Relaxed structures from a DFT study of H2O2 adsorbed on Si0.5Ge0.5(100)-(2×1), with one Cl on each dimer atom

They can include metastable forms and reference structures, such as a clean host or a free molecule. Learned potentials proposed many of the starting structures, and made any amorphous part.

A slab (Cl8Ge28H18O2Si28), relaxed in r2SCAN+rVV10 with the first 32 atoms held:
84
Lattice="11.0667 0 0 0 11.0667 0 0 0 28" pbc="T T F"
H 3.596 0.844 5.008
H 9.13 0.837 5.006
H 4.705 1.918 5.013
H 10.255 1.961 5.027
H 0.814 3.579 5.035
H 6.37 3.603 5.013
H 1.926 4.693 5.019
H 7.489 4.716 5.039
H 9.122 6.337 5.039
H 3.593 6.367 5
H 4.722 7.495 5.027
H 10.248 7.492 5.04
H 0.82 9.111 5.042
H 6.348 9.117 5.04
H 1.931 10.231 5.012
H 7.464 10.232 5.009
Ge 2.767 0 5.954
Ge 8.3 0 5.954
Si 0 2.767 5.954
Ge 5.533 2.767 5.954
Ge 2.767 5.533 5.954
Si 8.3 5.533 5.954
Si 0 8.3 5.954
Si 5.533 8.3 5.954
Si 1.383 1.383 7.337
Ge 6.917 1.383 7.337
Si 4.15 4.15 7.337
Ge 9.683 4.15 7.337
Si 1.383 6.917 7.337
Si 6.917 6.917 7.337
Ge 4.15 9.683 7.337
Ge 9.683 9.683 7.337
Si 2.725 2.805 8.667
Si 0.046 5.513 8.697
Ge 5.537 5.533 8.717
Ge 2.753 8.28 8.735
Si 8.258 8.301 8.681
Si 5.546 11.047 8.709
Ge 0.001 0.043 8.756
Ge 8.331 2.744 8.78
Ge 4.114 1.383 9.985
Ge 9.66 6.898 9.987
Si 1.366 4.125 10.12
Si 6.937 4.164 10.062
Si 1.401 9.702 10.058
Si 9.715 1.4 10.216
Ge 4.163 6.921 10.208
Ge 6.905 9.664 10.156
Ge 5.538 2.772 11.367
Si 8.281 5.541 11.376
Ge 11.056 8.32 11.363
Si 2.769 11.058 11.373
Si 0.035 2.765 11.566
Ge 2.728 5.49 11.589
Si 5.535 8.309 11.629
Ge 8.337 11.061 11.612
Si 1.435 1.294 12.825
Si 6.965 6.846 12.848
Si 4.101 9.77 12.844
Ge 6.829 1.411 12.927
Ge 4.216 4.093 12.931
Ge 9.654 4.227 12.862
Ge 1.297 6.964 12.917
Si 9.775 9.629 12.891
Si 5.016 0.439 14.136
Ge 3.271 2.177 14.115
Ge 7.762 3.319 14.129
Si 6.038 5.087 14.117
Si 10.552 6.033 14.146
Ge 8.817 7.777 14.078
Ge 2.252 8.876 14.095
Si 0.483 10.604 14.08
Cl 11.051 0.067 15.994
Cl 5.554 5.605 16.044
Cl 5.502 10.983 16.047
Cl 2.716 2.692 16.139
Cl 11.011 5.546 16.077
Cl 2.795 8.396 16.126
Cl 8.288 8.353 16.108
Cl 8.271 2.847 16.175
H 6.099 8.017 17.219
O 5.585 8.187 18.023
O 6.36 9.267 18.603
H 6.76 8.811 19.355

A slab (Cl8Ge28H18O2Si28), relaxed in r2SCAN+rVV10 with the first 32 atoms held:
84
Lattice="11.0667 0 0 0 11.0667 0 0 0 28" pbc="T T F"
H 3.596 0.844 5.008
H 9.13 0.837 5.006
H 4.705 1.918 5.013
H 10.255 1.961 5.027
H 0.814 3.579 5.035
H 6.37 3.603 5.013
H 1.926 4.693 5.019
H 7.489 4.716 5.039
H 9.122 6.337 5.039
H 3.593 6.367 5
H 4.722 7.495 5.027
H 10.248 7.492 5.04
H 0.82 9.111 5.042
H 6.348 9.117 5.04
H 1.931 10.231 5.012
H 7.464 10.232 5.009
Ge 2.767 0 5.954
Ge 8.3 0 5.954
Si 0 2.767 5.954
Ge 5.533 2.767 5.954
Ge 2.767 5.533 5.954
Si 8.3 5.533 5.954
Si 0 8.3 5.954
Si 5.533 8.3 5.954
Si 1.383 1.383 7.337
Ge 6.917 1.383 7.337
Si 4.15 4.15 7.337
Ge 9.683 4.15 7.337
Si 1.383 6.917 7.337
Si 6.917 6.917 7.337
Ge 4.15 9.683 7.337
Ge 9.683 9.683 7.337
Si 2.729 2.8 8.669
Si 0.043 5.518 8.692
Ge 5.539 5.536 8.716
Ge 2.761 8.28 8.737
Si 8.249 8.303 8.684
Si 5.543 11.045 8.71
Ge 0.007 0.038 8.755
Ge 8.329 2.745 8.778
Ge 4.111 1.37 9.995
Ge 9.648 6.894 9.982
Si 1.373 4.137 10.107
Si 6.939 4.171 10.062
Si 1.414 9.703 10.062
Si 9.708 1.389 10.203
Ge 4.189 6.941 10.214
Ge 6.876 9.65 10.164
Ge 11.054 8.318 11.342
Ge 5.539 2.773 11.357
Si 8.261 5.56 11.388
Si 2.783 11.038 11.406
Si 0.034 2.767 11.523
Ge 2.748 5.51 11.567
Ge 8.315 11.046 11.593
Si 5.529 8.314 11.696
Si 1.426 1.321 12.785
Ge 9.659 4.214 12.811
Ge 6.821 1.399 12.912
Ge 4.224 4.111 12.913
Si 6.986 6.865 12.927
Ge 1.317 6.98 12.89
Si 9.765 9.627 12.861
Si 4.081 9.767 12.954
Si 0.422 10.672 14.031
Ge 3.243 2.217 14.085
Ge 7.797 3.287 14.1
Si 6.076 5.041 14.109
Si 10.617 5.971 14.098
Ge 8.932 7.734 14.079
Ge 2.139 8.921 14.132
Si 4.994 0.502 14.16
O 6.039 8.432 14.913
O 4.758 8.389 15.579
H 6.659 8.624 15.643
Cl 10.939 0.219 15.907
H 4.708 7.454 15.854
Cl 11.058 5.395 16.008
Cl 5.482 0.275 16.138
Cl 2.669 2.74 16.105
Cl 5.614 5.395 16.103
Cl 8.308 2.85 16.155
Cl 8.708 8.248 16.213
Cl 2.08 8.409 16.251

A slab (Cl8Ge28H18O2Si28), relaxed in r2SCAN+rVV10 with the first 32 atoms held:
84
Lattice="11.0667 0 0 0 11.0667 0 0 0 28" pbc="T T F"
H 3.596 0.844 5.008
H 9.13 0.837 5.006
H 4.705 1.918 5.013
H 10.255 1.961 5.027
H 0.814 3.579 5.035
H 6.37 3.603 5.013
H 1.926 4.693 5.019
H 7.489 4.716 5.039
H 9.122 6.337 5.039
H 3.593 6.367 5
H 4.722 7.495 5.027
H 10.248 7.492 5.04
H 0.82 9.111 5.042
H 6.348 9.117 5.04
H 1.931 10.231 5.012
H 7.464 10.232 5.009
Ge 2.767 0 5.954
Ge 8.3 0 5.954
Si 0 2.767 5.954
Ge 5.533 2.767 5.954
Ge 2.767 5.533 5.954
Si 8.3 5.533 5.954
Si 0 8.3 5.954
Si 5.533 8.3 5.954
Si 1.383 1.383 7.337
Ge 6.917 1.383 7.337
Si 4.15 4.15 7.337
Ge 9.683 4.15 7.337
Si 1.383 6.917 7.337
Si 6.917 6.917 7.337
Ge 4.15 9.683 7.337
Ge 9.683 9.683 7.337
Si 2.727 2.809 8.655
Si 0.034 5.547 8.689
Ge 5.527 5.538 8.713
Ge 2.74 8.282 8.736
Si 8.264 8.302 8.689
Si 5.557 11.042 8.728
Ge 0.006 0.031 8.757
Ge 8.341 2.719 8.775
Ge 4.091 1.374 9.985
Si 6.931 4.142 10.02
Ge 9.662 6.92 10.022
Si 1.392 4.183 10.067
Si 1.361 9.665 10.08
Si 9.73 1.377 10.223
Ge 4.159 6.943 10.206
Ge 6.942 9.665 10.191
Ge 5.544 2.758 11.339
Si 8.253 5.517 11.334
Si 2.745 11.014 11.365
Si 0.055 2.835 11.454
Ge 11.048 8.316 11.471
Ge 2.723 5.525 11.599
Si 5.532 8.313 11.634
Ge 8.417 11.017 11.694
Si 1.548 1.479 12.672
Ge 9.67 4.235 12.788
Si 6.929 6.791 12.808
Ge 6.854 1.396 12.886
Ge 4.284 4.159 12.888
Si 4.099 9.786 12.851
Ge 1.311 6.961 13.008
Si 9.776 9.541 13.094
O 0.574 0.766 13.873
Ge 3.36 2.256 14.007
Si 5.031 0.478 14.105
Ge 7.813 3.282 14.063
Si 6.096 5.042 14.123
Ge 8.706 7.666 14.093
Si 10.521 5.975 14.176
Ge 2.355 8.848 14.2
H 0.465 1.332 14.667
Si 0.279 10.04 14.853
Cl 3.401 8.067 15.941
Cl 7.72 8.277 15.937
O 0.043 0.116 16.028
Cl 2.494 2.583 15.976
Cl 10.952 5.117 15.987
Cl 5.424 0.067 16.068
Cl 8.344 2.672 16.075
Cl 5.633 5.355 16.088
Cl 11.032 8.39 16.219
H 10.885 10.827 16.892
